Relaxed surfaces of V2O5 (P4/n)

Miller indices refer to the conventional cell with roughly a = 6.3 Å, c = 4.3 Å. A slab's termination, or an adsorbate's site, needn't be the most stable one. Unless it was free, the lattice is the bulk crystal's, which may come from another functional.

A (001) slab (30 O and 12 V atoms), relaxed in r2SCAN+rVV10:
42
Lattice="6.2882 0 0 0 6.2882 0 0 0 29.0377" pbc="T T F"
O 4.716 4.716 7.268
V 4.716 4.716 8.822
O 5.051 0.234 9.235
O 4.382 2.91 9.235
O 0.234 4.382 9.235
O 2.91 5.051 9.235
V 4.716 1.572 10.22
V 1.572 4.716 10.22
O 3.341 1.241 11.186
O 6.091 1.904 11.186
O 1.904 3.341 11.186
O 1.241 6.091 11.186
O 4.716 4.716 11.549
V 1.572 1.572 11.661
V 4.716 4.716 13.131
O 1.572 1.572 13.246
O 5.042 0.222 13.532
O 4.39 2.922 13.532
O 0.222 4.39 13.532
O 2.922 5.042 13.532
V 4.716 1.572 14.519
V 1.572 4.716 14.519
O 3.366 1.246 15.505
O 6.066 1.898 15.505
O 1.898 3.366 15.505
O 1.246 6.066 15.505
O 4.716 4.716 15.792
V 1.572 1.572 15.907
V 4.716 4.716 17.377
O 1.572 1.572 17.489
O 5.048 0.197 17.852
O 4.385 2.947 17.852
O 0.197 4.385 17.852
O 2.947 5.048 17.852
V 4.716 1.572 18.817
V 1.572 4.716 18.817
O 3.378 1.238 19.803
O 6.055 1.907 19.803
O 1.907 3.378 19.803
O 1.238 6.055 19.803
V 1.572 1.572 20.216
O 1.572 1.572 21.77

A (001) slab (50 O and 20 V atoms), relaxed in r2SCAN+rVV10 with the first 26 atoms held:
70
Lattice="6.2882 0 0 0 6.2882 0 0 0 37.5774" pbc="T T F"
O 3.363 1.239 15.499
O 6.069 1.905 15.499
O 1.905 3.363 15.499
O 1.239 6.069 15.499
O 4.716 4.716 15.82
V 1.572 1.572 15.904
V 4.716 4.716 17.404
O 1.572 1.572 17.488
O 5.049 0.219 17.808
O 4.383 2.925 17.808
O 0.219 4.383 17.808
O 2.925 5.049 17.808
V 4.716 1.572 18.789
V 1.572 4.716 18.789
O 3.363 1.239 19.769
O 6.069 1.905 19.769
O 1.905 3.363 19.769
O 1.239 6.069 19.769
O 4.716 4.716 20.089
V 1.572 1.572 20.174
V 4.716 4.716 21.673
O 1.572 1.572 21.758
O 5.049 0.219 22.078
O 4.383 2.925 22.078
O 0.219 4.383 22.078
O 2.925 5.049 22.078
O 4.716 4.716 7.265
V 4.716 4.716 8.819
O 5.051 0.234 9.232
O 4.381 2.911 9.232
O 0.234 4.381 9.232
O 2.911 5.051 9.232
V 4.716 1.572 10.217
V 1.572 4.716 10.217
O 3.341 1.241 11.183
O 6.091 1.903 11.183
O 1.903 3.341 11.183
O 1.241 6.091 11.183
O 4.716 4.716 11.549
V 1.572 1.572 11.658
V 4.716 4.716 13.131
O 1.572 1.572 13.243
O 5.043 0.222 13.533
O 4.389 2.922 13.533
O 0.222 4.389 13.533
O 2.922 5.043 13.533
V 4.716 1.572 14.519
V 1.572 4.716 14.519
V 4.716 1.572 23.059
V 1.572 4.716 23.059
O 3.366 1.245 24.044
O 6.067 1.899 24.044
O 1.899 3.366 24.044
O 1.245 6.067 24.044
O 4.716 4.716 24.335
V 1.572 1.572 24.447
V 4.716 4.716 25.92
O 1.572 1.572 26.029
O 5.048 0.197 26.394
O 4.385 2.947 26.394
O 0.197 4.385 26.394
O 2.947 5.048 26.394
V 4.716 1.572 27.36
V 1.572 4.716 27.36
O 3.378 1.237 28.346
O 6.055 1.907 28.346
O 1.907 3.378 28.346
O 1.237 6.055 28.346
V 1.572 1.572 28.758
O 1.572 1.572 30.313
